Relaxed structures from a DFT study of interstitial H in amorphous Ga-Zn oxide (Ga:Zn = 1:5)

They can include metastable forms and reference structures, such as a clean host or a free molecule. Learned potentials proposed many of the starting structures, and made any amorphous part.

A periodic cell (Ga12HO78Zn60, charge +1), relaxed in r2SCAN:
151
Lattice="12.4148 0 0 0 12.4148 0 0 0 12.4148" pbc="T T T"
Ga 0.371 11.459 0.226
Zn 11.06 8.31 0.269
Zn 9.025 6.035 0.73
Zn 10.671 1.418 0.931
O 1.598 4.872 0.96
O 9.301 7.908 1.035
O 4.582 5.29 1.19
Zn 5.37 0.27 1.273
O 10.918 5.06 1.31
O 0.173 7.903 1.338
Zn 7.499 9.481 1.267
O 3.506 0.579 1.424
O 5.924 8.211 1.396
O 9.718 12.189 1.567
Zn 6.793 3.309 1.659
O 7.573 5.154 1.667
Zn 0.243 6.087 1.683
O 6.28 11.044 1.875
O 6.783 1.426 1.98
Zn 6.011 6.371 2.039
Ga 3.036 4.96 2.09
O 0.624 11.241 2.069
H 2.68 7.397 2.406
Zn 0.376 9.36 2.532
Zn 2.715 11.671 2.531
Zn 7.837 12.141 2.511
O 11.388 2.132 2.67
Zn 5.25 9.689 2.848
Ga 11.197 3.99 2.851
Zn 9.346 8.246 2.937
O 2.572 6.612 2.963
Zn 0.24 0.602 3.088
O 8.488 10.108 3.092
O 3.404 10.037 3.219
Zn 10.255 11.095 3.228
O 3.517 3.739 3.356
O 0.237 4.939 3.515
Zn 8.248 4.895 3.537
O 10.935 9.269 3.501
O 1.997 0.633 3.809
O 6.747 3.65 3.781
O 5.294 5.999 3.917
O 8.444 6.814 3.946
Zn 6.712 1.689 4.019
O 9.826 3.908 4.053
O 8.357 0.69 4.241
Ga 3.052 2.053 4.165
Zn 10.135 1.528 4.267
O 0.938 8.632 4.314
O 11.335 12.255 4.349
Zn 0.785 6.671 4.427
Ga 5.093 4.088 4.457
O 6.142 8.99 4.507
O 4.837 1.847 4.644
Zn 3.678 6.676 4.707
Zn 6.654 7.13 4.802
Zn 2.543 9.61 4.854
Zn 7.845 9.907 4.927
Ga 11.666 8.872 5.143
Zn 0.88 4.155 5.22
O 11.456 7.069 5.447
O 2.158 2.821 5.599
O 2.12 5.811 5.644
Zn 9.477 6.967 5.586
Zn 0.115 11.711 5.824
O 3.545 8.215 5.894
Zn 10.339 3.903 5.988
Zn 5.069 9.369 6.075
O 10.069 2.031 6.228
O 4.71 4.322 6.217
O 8.915 8.709 6.235
Zn 8.43 0.682 6.341
O 1.733 10.573 6.371
O 7.916 11.136 6.426
Zn 5.006 1.112 6.456
O 11.532 10.038 6.541
O 5.023 11.353 6.466
O 6.83 6.576 6.65
O 12.119 4.245 6.736
O 9.649 5.495 6.825
O 6.809 1.555 6.944
Zn 2.931 4.329 6.952
O 0.262 0.65 7.145
Zn 1.755 1.798 7.242
Zn 11.739 6.142 7.184
Zn 2.489 7.13 7.167
Zn 9.681 10.331 7.249
Zn 3.191 11.373 7.287
O 3.417 0.877 7.525
Zn 5.384 5.6 7.517
Ga 11.051 1.258 7.637
Zn 8.045 5.265 7.605
Zn 7.636 8.113 7.61
Ga 6.489 11.14 7.595
Zn 0.702 9.517 7.69
O 0.739 7.509 7.846
O 6.065 9.262 7.814
O 9.789 12.356 7.796
O 3.685 6.071 8.244
O 1.922 3.462 8.388
Zn 6.69 2.628 8.508
O 6.724 4.644 8.74
Zn 0.013 3.939 8.805
O 11.591 5.755 9.145
O 11.397 2.194 9.238
O 9.561 9.944 9.25
O 3.629 10.89 9.185
O 8.286 7.307 9.306
O 6.898 11.714 9.273
Zn 3.979 0.401 9.425
Zn 4.917 9.392 9.395
Zn 8.806 11.866 9.388
O 5.016 2.101 9.492
O 0.635 9.373 9.634
Zn 3.279 2.939 9.671
Ga 0.299 7.297 9.733
Zn 9.958 6.436 9.969
O 7.915 2.257 10.079
Zn 3.536 6.644 10.057
Zn 7.122 6.01 10.191
Zn 11.215 9.744 10.193
Zn 8.196 9.054 10.329
Zn 9.834 1.85 10.377
O 2.409 1.312 10.501
Zn 2.363 9.916 10.482
O 1.635 6.459 10.681
O 3.714 8.475 10.689
Zn 0.525 1.702 10.763
O 11.171 7.777 10.789
O 6.315 9.204 10.764
O 9.789 0.024 10.907
Zn 6.202 1.679 10.997
O 0.322 3.733 11.03
O 3.401 4.309 11.067
O 5.452 6.272 11.073
Zn 6.471 11.099 11.177
O 8.814 5.44 11.264
Zn 8.16 3.636 11.448
Ga 1.701 4.843 11.536
O 5.326 0.112 11.663
Ga 4.979 4.696 11.921
O 1.976 11.099 11.906
Zn 3.058 0.339 12.034
Zn 5.228 8.113 11.982
O 6.271 3.398 12.121
Zn 11.219 4.051 12.102
O 8.232 10.303 12.051
O 9.835 2.758 12.186
O 11.306 10.333 12.169
Ga 9.706 11.34 12.327
O 12.262 0.793 12.352

A periodic cell (Ga12HO78Zn60, charge +1), relaxed in HSE06:
151
Lattice="12.4148 0 0 0 12.4148 0 0 0 12.4148" pbc="T T T"
Ga 0.369 11.456 0.229
Zn 11.084 8.301 0.266
Zn 9.026 6.028 0.719
Zn 10.666 1.411 0.934
O 1.614 4.868 0.956
O 9.332 7.888 1.03
O 4.592 5.274 1.193
Zn 5.376 0.277 1.28
O 10.933 5.046 1.306
O 0.195 7.892 1.336
Zn 7.478 9.512 1.28
O 3.513 0.579 1.427
O 5.918 8.222 1.396
O 9.715 12.18 1.561
Zn 6.77 3.325 1.663
O 7.575 5.162 1.667
Zn 0.25 6.073 1.68
O 6.28 11.058 1.905
O 6.784 1.44 1.985
Zn 6.009 6.379 2.034
Ga 3.045 4.958 2.086
O 0.62 11.237 2.065
H 2.661 7.386 2.388
Zn 0.386 9.349 2.53
Zn 2.71 11.686 2.538
Zn 7.841 12.159 2.514
O 11.381 2.135 2.67
Ga 11.197 3.988 2.849
O 2.575 6.608 2.949
Zn 9.348 8.243 2.922
Zn 5.241 9.696 2.863
Zn 0.238 0.603 3.088
O 8.493 10.099 3.093
O 3.399 10.054 3.232
Zn 10.263 11.086 3.217
O 3.526 3.742 3.353
O 0.229 4.943 3.514
Zn 8.252 4.9 3.53
O 10.941 9.264 3.495
O 1.994 0.66 3.795
O 6.737 3.666 3.779
O 5.29 6.013 3.916
Zn 6.71 1.707 4.014
O 9.831 3.921 4.047
O 8.445 6.818 3.951
O 8.351 0.697 4.245
Ga 3.06 2.061 4.164
Zn 10.137 1.514 4.276
O 0.933 8.628 4.316
O 11.337 12.25 4.343
Zn 0.773 6.671 4.44
Ga 5.09 4.108 4.452
O 6.142 8.993 4.516
O 4.834 1.837 4.641
Zn 3.665 6.693 4.692
Zn 6.659 7.133 4.802
Zn 2.533 9.607 4.86
Zn 7.846 9.903 4.929
Ga 11.664 8.873 5.134
Zn 0.882 4.156 5.215
O 11.453 7.079 5.453
O 2.162 2.829 5.591
O 2.119 5.812 5.638
Zn 9.478 6.966 5.588
Zn 0.103 11.712 5.84
O 3.543 8.22 5.892
Zn 10.34 3.906 5.982
Zn 5.078 9.358 6.088
O 10.068 2.034 6.228
O 4.71 4.325 6.207
O 8.911 8.706 6.239
Zn 8.424 0.682 6.346
Zn 5.006 1.095 6.444
O 1.729 10.575 6.38
O 7.918 11.132 6.431
O 11.529 10.032 6.53
O 5.025 11.343 6.48
O 12.119 4.247 6.727
O 6.82 6.581 6.652
O 9.646 5.492 6.824
O 6.803 1.548 6.948
Zn 2.931 4.327 6.942
O 0.253 0.667 7.138
Zn 1.758 1.802 7.23
Zn 11.738 6.137 7.186
Zn 2.492 7.123 7.161
Zn 9.682 10.325 7.25
Zn 3.192 11.37 7.293
O 3.412 0.872 7.517
Zn 5.382 5.585 7.52
Ga 11.046 1.266 7.637
Zn 8.031 5.275 7.583
Zn 7.632 8.111 7.612
Ga 6.495 11.133 7.596
Zn 0.692 9.509 7.684
O 0.744 7.505 7.847
O 6.065 9.263 7.824
O 9.794 12.36 7.793
O 3.688 6.077 8.245
O 1.927 3.46 8.383
Zn 6.687 2.617 8.516
O 6.73 4.641 8.734
Zn 0.013 3.933 8.797
O 11.592 5.754 9.145
O 11.389 2.198 9.233
O 3.623 10.892 9.191
O 8.283 7.31 9.311
O 9.563 9.938 9.253
O 6.908 11.704 9.268
Zn 3.958 0.411 9.412
Zn 4.915 9.404 9.406
Zn 8.819 11.854 9.382
O 5.008 2.103 9.493
O 0.633 9.367 9.627
Zn 3.272 2.942 9.684
Ga 0.3 7.29 9.727
Zn 9.959 6.442 9.969
O 7.914 2.252 10.082
Zn 3.532 6.638 10.06
Zn 7.127 6 10.185
Zn 11.22 9.736 10.199
Zn 8.189 9.055 10.335
Zn 9.833 1.84 10.382
O 2.418 1.312 10.515
Zn 2.357 9.91 10.484
O 1.629 6.454 10.681
O 3.71 8.469 10.687
Zn 0.537 1.703 10.782
O 11.181 7.773 10.784
O 6.309 9.219 10.772
O 9.776 0.018 10.915
Zn 6.188 1.693 10.998
O 0.335 3.729 11.037
O 3.407 4.325 11.066
O 5.462 6.272 11.08
Zn 6.481 11.113 11.17
O 8.817 5.429 11.255
Zn 8.165 3.624 11.449
Ga 1.705 4.843 11.536
O 5.335 0.117 11.675
Ga 4.983 4.702 11.92
O 1.967 11.097 11.905
Zn 3.073 0.317 12.039
Zn 5.226 8.117 11.976
O 6.271 3.408 12.12
Zn 11.224 4.039 12.1
O 8.232 10.3 12.06
O 9.84 2.752 12.183
O 11.306 10.334 12.17
Ga 9.706 11.331 12.326
O 12.256 0.784 12.353

A periodic cell (Ga12HO78Zn60, net moment 1 μB), relaxed in r2SCAN:
151
Lattice="12.4148 0 0 0 12.4148 0 0 0 12.4148" pbc="T T T"
Ga 0.345 11.438 0.222
Zn 11.155 8.21 0.302
H 3.448 7.732 0.432
Zn 9.05 5.98 0.761
Zn 10.655 1.424 0.912
O 1.753 5.181 0.884
O 9.388 7.871 1.022
Zn 1.995 7.226 1.091
O 0.428 8.199 1.147
Zn 5.34 0.28 1.282
O 4.684 5.033 1.314
O 10.743 5.019 1.325
Zn 7.486 9.483 1.297
O 3.479 0.586 1.407
O 5.924 8.231 1.428
O 9.689 12.184 1.559
Zn 6.648 3.384 1.652
O 7.535 5.178 1.688
O 6.745 1.467 1.927
O 6.276 11.069 1.897
Zn 5.973 6.381 2.04
O 0.611 11.325 2.073
Ga 3.029 4.931 2.188
Zn 7.835 12.175 2.488
O 11.357 2.158 2.625
Zn 0.424 9.446 2.565
Zn 2.68 11.739 2.577
Ga 11.253 4.071 2.818
O 2.599 6.6 2.916
Zn 9.373 8.21 2.917
Zn 5.233 9.692 2.867
Zn 0.191 0.672 3.083
O 8.499 10.072 3.081
Zn 10.252 11.08 3.229
O 3.417 10.134 3.263
O 3.564 3.69 3.429
Zn 8.273 4.858 3.507
O 10.975 9.252 3.463
O 0.338 4.739 3.585
O 1.941 0.688 3.824
O 6.716 3.647 3.806
Zn 6.629 1.678 3.944
O 8.452 6.795 3.943
O 9.856 3.888 4.049
O 5.291 6.052 3.956
Zn 0.878 6.552 4.11
O 8.317 0.742 4.211
Zn 10.088 1.62 4.205
Ga 3.067 2.039 4.232
O 0.977 8.566 4.271
O 11.277 12.287 4.34
Ga 5.102 4.212 4.476
O 6.135 8.988 4.517
O 4.817 1.598 4.62
Zn 3.604 6.824 4.569
Zn 6.688 7.138 4.826
Zn 2.538 9.606 4.853
Zn 7.849 9.875 4.918
Ga 11.715 8.771 5.095
Zn 0.891 4.113 5.293
O 11.478 6.978 5.365
O 2.159 5.78 5.626
Zn 9.504 6.944 5.572
O 2.212 2.8 5.687
Zn 0.055 11.692 5.795
O 3.554 8.244 5.902
Zn 10.335 3.896 5.98
Zn 5.102 9.369 6.123
O 9.996 2.02 6.244
O 8.9 8.669 6.232
Zn 8.449 0.644 6.279
O 4.8 4.145 6.264
Zn 4.938 1.054 6.442
O 1.69 10.569 6.355
O 7.932 11.116 6.396
O 11.512 9.973 6.471
O 4.982 11.33 6.486
O 6.817 6.572 6.677
O 12.096 4.182 6.785
O 9.647 5.487 6.832
Zn 2.965 4.322 6.943
O 0.229 0.644 7.107
Zn 11.765 6.112 7.135
Zn 2.482 7.091 7.103
O 6.748 1.155 7.168
Zn 9.675 10.28 7.239
Zn 1.715 1.789 7.294
Zn 3.151 11.35 7.278
Zn 5.402 5.527 7.504
O 3.373 0.847 7.569
Ga 11.022 1.242 7.628
Zn 7.619 8.13 7.624
Ga 6.508 11.33 7.572
Zn 8.059 5.298 7.66
Zn 0.658 9.486 7.653
O 0.738 7.484 7.819
O 6.114 9.34 7.832
O 9.805 12.299 7.802
O 3.688 6.016 8.194
O 1.909 3.46 8.409
Zn 6.677 2.544 8.529
O 6.734 4.579 8.743
Zn 12.406 3.931 8.821
O 11.563 5.75 9.125
O 11.4 2.164 9.232
O 3.598 10.887 9.181
O 8.226 7.278 9.322
O 9.51 9.875 9.256
O 6.899 11.611 9.347
Zn 3.963 0.382 9.442
Zn 4.958 9.441 9.37
Zn 8.805 11.811 9.387
O 4.998 2.065 9.512
O 0.576 9.364 9.596
Zn 3.267 2.917 9.669
Ga 0.275 7.273 9.699
Zn 9.928 6.414 9.998
Zn 3.538 6.597 10.002
O 7.91 2.202 10.084
Zn 7.06 5.981 10.235
Zn 11.162 9.699 10.221
Zn 9.839 1.81 10.373
Zn 8.107 9.019 10.357
Zn 2.297 9.923 10.421
O 2.384 1.29 10.501
O 3.657 8.489 10.512
O 1.634 6.461 10.645
Zn 0.495 1.692 10.754
O 11.173 7.737 10.799
O 6.209 9.148 10.881
O 9.778 12.397 10.904
Zn 6.194 1.661 11.024
O 3.396 4.294 11.042
O 0.315 3.718 11.071
O 5.373 6.269 11.105
Zn 6.445 11.066 11.238
O 8.746 5.439 11.26
Zn 8.181 3.605 11.445
Ga 1.695 4.839 11.52
O 5.285 0.092 11.669
O 1.948 11.068 11.887
Zn 3.021 0.308 12.028
Ga 4.941 4.673 11.951
O 9.867 2.746 12.126
O 6.274 3.398 12.071
Zn 4.99 8.118 12.053
O 8.201 10.278 12.064
Zn 11.258 4.082 12.2
O 11.283 10.316 12.172
O 12.243 0.771 12.331
Ga 9.69 11.31 12.331

A periodic cell (Ga12HO78Zn60, net moment 1 μB), relaxed in HSE06:
151
Lattice="12.4148 0 0 0 12.4148 0 0 0 12.4148" pbc="T T T"
Zn 11.069 8.272 0.24
Ga 0.374 11.44 0.215
Zn 9.089 5.93 0.727
Zn 10.642 1.392 0.887
O 1.639 4.794 0.954
O 9.349 7.815 1.108
O 4.596 5.279 1.201
O 10.955 5.056 1.28
O 0.173 7.9 1.296
Zn 5.298 0.433 1.365
Zn 7.744 9.169 1.364
O 3.445 0.677 1.462
O 6.02 8.168 1.453
Zn 6.81 3.322 1.642
O 9.726 12.147 1.555
O 7.608 5.125 1.698
Zn 0.421 6.109 1.739
O 6.277 11.062 1.679
O 6.81 1.439 1.962
O 0.631 11.225 2.049
Zn 6.028 6.317 2.082
Ga 3.036 5.031 2.151
Zn 7.855 12.111 2.449
Zn 0.458 9.311 2.519
O 11.393 2.116 2.595
Zn 2.703 11.715 2.556
Ga 11.211 3.973 2.799
Zn 5.313 9.682 2.797
O 2.432 6.549 2.969
Zn 9.496 8.129 3.022
Zn 0.223 0.598 3.065
O 8.511 10.061 3.054
O 3.514 10.158 3.248
Zn 10.284 11.065 3.215
O 3.592 3.715 3.333
O 0.2 4.902 3.524
O 10.981 9.259 3.522
Zn 8.276 4.854 3.573
O 1.96 0.66 3.819
O 6.735 3.654 3.822
O 5.294 6.025 3.95
Zn 6.694 1.693 3.977
O 9.85 3.821 4.026
O 8.489 6.766 4.006
Ga 3.06 2.063 4.109
O 8.352 0.715 4.174
Zn 10.131 1.555 4.202
O 0.982 8.679 4.327
O 11.323 12.263 4.337
Zn 0.904 6.677 4.358
Ga 5.088 4.162 4.46
Zn 3.592 6.821 4.501
O 6.18 8.99 4.479
O 4.825 1.723 4.572
Zn 6.682 7.136 4.824
Zn 2.596 9.655 4.832
Zn 7.901 9.838 4.907
Zn 0.896 4.169 5.197
Ga 11.728 8.868 5.159
O 11.521 7.064 5.434
O 2.182 2.822 5.566
Zn 9.538 6.962 5.648
O 2.151 5.791 5.695
O 3.586 8.24 5.838
Zn 0.109 11.715 5.82
Zn 10.376 3.881 5.967
Zn 5.136 9.36 6.093
O 10.055 2.005 6.229
Zn 8.503 0.698 6.254
O 4.775 4.193 6.253
O 8.946 8.694 6.257
O 8.022 11.171 6.294
Zn 4.885 1.097 6.368
O 1.732 10.579 6.371
O 4.979 11.365 6.362
O 11.532 10.037 6.55
O 12.139 4.207 6.732
O 6.829 6.589 6.676
O 9.663 5.448 6.824
Zn 2.945 4.315 6.888
O 6.736 1.198 7.039
O 0.228 0.656 7.144
Zn 2.558 7.151 7.127
Zn 1.721 1.816 7.203
Zn 11.834 6.121 7.152
Zn 9.675 10.346 7.277
Zn 3.208 11.351 7.264
Ga 6.551 11.463 7.359
O 3.365 0.859 7.528
Zn 8.026 5.242 7.542
Zn 5.386 5.564 7.502
Zn 7.626 8.154 7.633
Ga 11.016 1.231 7.662
O 6.185 9.421 7.734
Zn 0.709 9.507 7.681
O 0.796 7.508 7.856
O 9.729 12.374 7.895
O 3.756 6.169 8.268
O 1.947 3.471 8.361
Zn 6.652 2.524 8.489
O 6.74 4.568 8.698
Zn 0.017 3.925 8.797
O 11.592 5.761 9.118
O 11.39 2.172 9.245
O 3.623 10.878 9.202
O 6.715 11.668 9.178
O 9.488 9.949 9.278
Zn 3.913 0.431 9.405
O 8.224 7.351 9.364
Zn 5.385 10.098 9.387
Zn 8.619 11.823 9.426
O 5 2.084 9.506
O 0.639 9.385 9.632
Zn 3.275 2.958 9.671
Ga 0.3 7.271 9.712
Zn 9.934 6.448 9.942
O 7.894 2.191 10.04
Zn 3.572 6.546 10.097
Zn 7.119 5.947 10.151
Zn 11.183 9.72 10.159
Zn 9.829 1.775 10.369
Zn 8.096 9.076 10.393
Zn 2.352 10.005 10.422
O 2.421 1.33 10.524
O 1.628 6.455 10.702
Zn 0.526 1.694 10.752
O 11.169 7.771 10.754
O 6.171 9.307 10.932
O 9.542 0.002 10.979
Zn 6.215 1.572 10.969
O 0.34 3.724 11.001
O 3.423 4.381 11.021
O 5.454 6.265 11.075
O 8.807 5.403 11.235
O 3.436 8.346 11.23
Zn 8.154 3.585 11.388
Ga 1.702 4.822 11.55
O 5.288 0.091 11.742
H 2.719 8.02 11.791
Ga 4.988 4.676 11.945
O 1.996 11.116 11.913
Zn 6.373 10.936 12.044
Zn 3.099 0.337 12.051
O 9.839 2.747 12.14
O 6.271 3.373 12.104
Zn 11.221 4.049 12.071
Zn 5.266 8.028 12.065
O 8.291 10.134 12.148
O 11.316 10.318 12.134
O 12.204 0.736 12.275
Ga 9.708 11.273 12.335

A periodic cell (Ga12HO78Zn60, charge -1), relaxed in r2SCAN:
151
Lattice="12.4148 0 0 0 12.4148 0 0 0 12.4148" pbc="T T T"
Ga 0.356 11.426 0.216
Zn 11.17 8.183 0.318
H 3.484 7.725 0.465
Zn 9.038 5.987 0.765
Zn 10.658 1.417 0.911
O 1.74 5.158 0.905
O 9.387 7.87 1.023
Zn 2.052 7.273 1.061
O 0.412 8.14 1.197
Zn 5.333 0.274 1.291
O 4.694 5.007 1.33
O 10.724 5.011 1.328
Zn 7.481 9.478 1.281
O 3.469 0.589 1.404
O 5.957 8.231 1.456
O 9.69 12.183 1.558
Zn 6.625 3.388 1.658
O 7.529 5.175 1.689
O 6.739 1.475 1.931
O 6.279 11.072 1.898
Zn 5.968 6.392 2.035
O 0.619 11.314 2.069
Ga 3.025 4.943 2.193
Zn 7.828 12.174 2.485
O 11.359 2.155 2.624
Zn 0.424 9.432 2.56
Zn 2.696 11.736 2.583
Ga 11.246 4.068 2.818
Zn 5.237 9.662 2.845
O 2.592 6.592 2.938
Zn 9.368 8.22 2.914
Zn 0.196 0.663 3.072
O 8.503 10.082 3.087
Zn 10.251 11.081 3.235
O 3.436 10.142 3.284
O 3.562 3.689 3.432
Zn 8.267 4.859 3.506
O 10.97 9.255 3.476
O 0.316 4.744 3.596
O 1.938 0.683 3.829
O 6.715 3.648 3.816
Zn 6.628 1.678 3.945
O 8.454 6.796 3.943
O 9.845 3.88 4.046
O 5.288 6.052 3.962
Zn 0.881 6.562 4.078
O 8.32 0.74 4.209
Zn 10.09 1.613 4.205
Ga 3.066 2.038 4.233
O 0.979 8.579 4.285
O 11.286 12.286 4.339
Ga 5.098 4.214 4.474
O 6.142 8.99 4.523
O 4.813 1.581 4.61
Zn 3.595 6.82 4.579
Zn 6.686 7.14 4.82
Zn 2.544 9.609 4.863
Zn 7.849 9.885 4.919
Ga 11.719 8.776 5.102
Zn 0.892 4.128 5.296
O 11.476 6.985 5.37
O 2.149 5.781 5.642
Zn 9.507 6.949 5.567
O 2.204 2.806 5.679
Zn 0.07 11.695 5.794
O 3.558 8.241 5.914
Zn 10.337 3.897 5.973
Zn 5.098 9.379 6.111
O 10.002 2.019 6.241
O 8.907 8.675 6.234
Zn 8.441 0.655 6.284
O 4.802 4.131 6.262
Zn 4.951 1.069 6.444
O 1.702 10.577 6.367
O 7.934 11.125 6.399
O 11.518 9.98 6.477
O 4.993 11.336 6.488
O 6.817 6.569 6.673
O 12.091 4.183 6.787
O 9.643 5.486 6.82
Zn 2.963 4.321 6.944
O 0.23 0.648 7.107
O 6.76 1.222 7.138
Zn 11.776 6.114 7.13
Zn 2.488 7.087 7.118
Zn 9.681 10.287 7.241
Zn 1.72 1.792 7.29
Zn 3.162 11.36 7.301
Zn 5.404 5.519 7.496
O 3.381 0.867 7.551
Ga 11.025 1.246 7.627
Zn 7.628 8.122 7.62
Ga 6.507 11.292 7.581
Zn 8.061 5.297 7.655
Zn 0.668 9.493 7.66
O 0.741 7.487 7.822
O 6.128 9.335 7.818
O 9.811 12.302 7.805
O 3.683 5.971 8.184
O 1.9 3.459 8.412
Zn 6.681 2.56 8.527
O 6.741 4.588 8.744
Zn 12.405 3.935 8.824
O 11.555 5.755 9.117
O 11.394 2.17 9.23
O 3.624 10.923 9.191
O 8.23 7.277 9.321
Zn 4.937 9.395 9.336
O 9.504 9.875 9.255
O 6.908 11.641 9.334
Zn 3.966 0.405 9.434
Zn 8.809 11.815 9.391
O 5.001 2.09 9.514
O 0.56 9.366 9.598
Zn 3.263 2.931 9.672
Ga 0.27 7.28 9.701
Zn 9.928 6.415 9.999
Zn 3.512 6.558 9.995
O 7.914 2.208 10.086
Zn 7.068 5.98 10.237
Zn 11.152 9.694 10.231
Zn 9.839 1.809 10.373
O 3.629 8.441 10.378
Zn 8.09 9.026 10.353
Zn 2.325 9.895 10.402
O 2.39 1.311 10.514
O 1.606 6.442 10.646
Zn 0.506 1.696 10.771
O 11.167 7.734 10.806
O 6.199 9.158 10.869
O 9.792 12.395 10.905
Zn 6.194 1.662 11.02
O 3.392 4.323 11.037
O 0.306 3.715 11.079
O 5.395 6.256 11.113
Zn 6.411 11.059 11.214
O 8.755 5.433 11.263
Zn 8.179 3.603 11.458
Ga 1.684 4.839 11.545
O 5.291 0.101 11.676
O 1.947 11.058 11.859
Zn 3.036 0.285 12.019
Ga 4.941 4.675 11.959
Zn 4.971 8.092 12.023
O 9.866 2.739 12.13
O 6.272 3.396 12.07
O 8.201 10.282 12.056
Zn 11.25 4.083 12.205
O 11.286 10.312 12.178
O 12.249 0.764 12.337
Ga 9.692 11.303 12.332

A periodic cell (Ga12HO78Zn60, charge -1), relaxed in HSE06:
151
Lattice="12.4148 0 0 0 12.4148 0 0 0 12.4148" pbc="T T T"
Ga 0.351 11.427 0.216
Zn 11.184 8.178 0.307
H 3.5 7.673 0.477
Zn 9.049 5.974 0.765
Zn 10.651 1.409 0.911
O 1.752 5.136 0.906
O 9.416 7.85 1.022
Zn 2.047 7.253 1.066
O 0.431 8.164 1.172
Zn 5.343 0.291 1.289
O 4.701 4.996 1.333
O 10.734 4.995 1.33
Zn 7.463 9.514 1.297
O 3.479 0.586 1.399
O 5.955 8.245 1.462
O 9.682 12.175 1.551
Zn 6.592 3.405 1.669
O 7.531 5.181 1.691
O 6.734 1.494 1.95
O 6.282 11.09 1.918
Zn 5.969 6.399 2.028
O 0.615 11.316 2.062
Ga 3.034 4.934 2.192
Zn 7.827 12.207 2.487
O 11.349 2.149 2.622
Zn 0.422 9.431 2.554
Zn 2.695 11.754 2.589
Ga 11.238 4.055 2.821
O 2.58 6.57 2.94
Zn 9.373 8.218 2.901
Zn 5.232 9.679 2.855
Zn 0.196 0.664 3.073
O 8.508 10.071 3.09
Zn 10.252 11.078 3.225
O 3.434 10.159 3.297
O 3.573 3.689 3.434
Zn 8.268 4.859 3.504
O 10.974 9.256 3.472
O 0.296 4.735 3.605
O 1.939 0.71 3.814
O 6.705 3.665 3.821
O 8.459 6.798 3.946
Zn 6.631 1.7 3.969
O 9.842 3.878 4.045
O 5.283 6.069 3.956
Zn 0.872 6.549 4.082
O 8.318 0.734 4.216
Zn 10.09 1.597 4.217
Ga 3.08 2.039 4.243
O 0.971 8.572 4.276
O 11.293 12.277 4.335
Ga 5.096 4.238 4.472
O 6.147 8.996 4.529
O 4.808 1.553 4.614
Zn 3.58 6.808 4.577
Zn 6.692 7.145 4.809
Zn 2.527 9.604 4.86
Zn 7.854 9.886 4.921
Ga 11.719 8.776 5.091
Zn 0.89 4.119 5.295
O 11.471 6.995 5.375
O 2.136 5.778 5.644
Zn 9.509 6.947 5.57
O 2.207 2.806 5.677
Zn 0.064 11.697 5.808
O 3.542 8.236 5.904
Zn 10.337 3.893 5.971
Zn 5.088 9.35 6.103
O 10.024 2.015 6.239
O 4.786 4.168 6.248
O 8.904 8.674 6.24
Zn 8.427 0.664 6.306
O 1.703 10.574 6.372
O 7.928 11.12 6.415
Zn 4.99 1.046 6.452
O 11.52 9.974 6.466
O 5.01 11.311 6.51
O 6.813 6.567 6.66
O 12.09 4.184 6.785
O 9.637 5.477 6.817
Zn 2.957 4.321 6.942
O 0.235 0.648 7.117
O 6.788 1.382 7.059
Zn 11.776 6.11 7.129
Zn 2.482 7.079 7.114
Zn 9.688 10.284 7.242
Zn 1.737 1.785 7.283
Zn 3.168 11.356 7.302
O 3.395 0.855 7.537
Zn 5.394 5.528 7.499
Ga 11.031 1.246 7.626
Zn 8.041 5.288 7.62
Zn 7.639 8.095 7.623
Ga 6.508 11.168 7.593
Zn 0.66 9.486 7.654
O 0.738 7.485 7.826
O 6.106 9.275 7.827
O 9.815 12.306 7.797
O 3.679 5.989 8.191
O 1.907 3.451 8.412
Zn 6.682 2.594 8.527
O 6.736 4.619 8.745
Zn 12.404 3.927 8.815
O 11.556 5.751 9.117
O 11.389 2.168 9.227
O 3.624 10.92 9.193
O 8.234 7.291 9.337
O 9.506 9.88 9.257
O 6.906 11.639 9.302
Zn 3.963 0.412 9.419
Zn 4.92 9.393 9.361
Zn 8.814 11.812 9.377
O 5 2.097 9.504
O 0.56 9.364 9.588
Zn 3.262 2.932 9.688
Ga 0.27 7.271 9.696
Zn 9.93 6.418 9.999
Zn 3.506 6.558 10.007
O 7.913 2.228 10.081
Zn 7.078 5.978 10.238
Zn 11.159 9.691 10.23
Zn 9.834 1.812 10.373
O 3.617 8.436 10.401
Zn 8.092 9.027 10.368
Zn 2.314 9.895 10.404
O 2.4 1.306 10.517
O 1.595 6.431 10.647
Zn 0.517 1.696 10.781
O 11.176 7.734 10.794
O 6.194 9.18 10.869
O 9.745 12.405 10.914
Zn 6.187 1.687 11.01
O 3.397 4.332 11.042
O 0.318 3.709 11.088
O 5.405 6.259 11.122
Zn 6.425 11.078 11.199
O 8.762 5.427 11.26
Zn 8.181 3.599 11.47
Ga 1.688 4.834 11.548
O 5.312 0.114 11.677
O 1.937 11.062 11.857
Zn 3.044 0.271 12.02
Ga 4.944 4.684 11.96
Zn 4.979 8.096 12.026
O 9.868 2.735 12.13
O 6.271 3.408 12.074
O 8.202 10.277 12.061
Zn 11.253 4.067 12.206
O 11.281 10.324 12.166
O 12.236 0.756 12.328
Ga 9.687 11.302 12.327
